Relaxed structures from a DFT study of acetic acid adsorbed on bare NiSi(010), in the setting Pnma, whose b is the shortest axis

They can include metastable forms and reference structures, such as a clean host or a free molecule. Learned potentials proposed many of the starting structures, and made any amorphous part.

A slab (40 Ni and 40 Si atoms), relaxed in vdW-DF2 with the first 32 atoms held:
80
Lattice="10.5823 0 0 0 11.5342 0 0 0 29.1088" pbc="T T F"
Si 4.347 0.486 5.198
Si 9.638 0.486 5.198
Si 1.701 2.396 5.198
Si 6.992 2.396 5.198
Ni 5.248 3.97 5.198
Ni 10.54 3.97 5.198
Ni 2.602 4.68 5.198
Ni 7.894 4.68 5.198
Si 4.347 6.254 5.198
Si 9.638 6.254 5.198
Si 1.701 8.164 5.198
Si 6.992 8.164 5.198
Ni 5.248 9.738 5.198
Ni 10.54 9.738 5.198
Ni 2.602 10.447 5.198
Ni 7.894 10.447 5.198
Ni 2.688 1.087 6.938
Ni 7.98 1.087 6.938
Ni 0.043 1.796 6.938
Ni 5.334 1.796 6.938
Si 3.59 3.37 6.938
Si 8.881 3.37 6.938
Si 0.944 5.28 6.938
Si 6.236 5.28 6.938
Ni 2.688 6.854 6.938
Ni 7.98 6.854 6.938
Ni 0.043 7.564 6.938
Ni 5.334 7.564 6.938
Si 3.59 9.138 6.938
Si 8.881 9.138 6.938
Si 0.944 11.048 6.938
Si 6.236 11.048 6.938
Si 4.31 0.466 8.646
Si 9.6 0.466 8.647
Si 1.662 2.417 8.647
Si 6.956 2.419 8.647
Si 4.309 6.232 8.645
Si 9.601 6.233 8.646
Si 1.664 8.186 8.645
Si 6.955 8.186 8.645
Ni 5.25 4 8.665
Ni 10.541 4 8.664
Ni 2.604 4.649 8.665
Ni 7.896 4.651 8.664
Ni 5.251 9.768 8.664
Ni 10.541 9.768 8.665
Ni 2.605 10.418 8.665
Ni 7.896 10.418 8.665
Ni 2.653 1.139 10.379
Ni 7.944 1.14 10.379
Ni 0.006 1.744 10.38
Ni 5.299 1.744 10.379
Si 3.611 3.328 10.399
Si 8.901 3.33 10.4
Si 0.963 5.322 10.397
Si 6.258 5.325 10.397
Ni 2.651 6.905 10.374
Ni 7.945 6.908 10.377
Ni 0.007 7.512 10.377
Ni 5.299 7.512 10.375
Si 3.611 9.094 10.396
Si 8.902 9.095 10.397
Si 0.964 11.09 10.398
Si 6.256 11.089 10.399
Ni 5.225 3.998 11.925
Ni 10.515 3.997 11.928
Ni 2.579 4.658 11.925
Ni 7.87 4.659 11.928
Ni 5.224 9.76 11.926
Ni 10.516 9.761 11.927
Ni 2.579 10.42 11.925
Ni 7.869 10.419 11.927
Si 4.327 0.366 12.065
Si 9.617 0.366 12.066
Si 1.683 2.517 12.066
Si 6.973 2.518 12.066
Si 4.328 6.138 12.063
Si 9.622 6.137 12.068
Si 1.684 8.28 12.063
Si 6.974 8.28 12.066
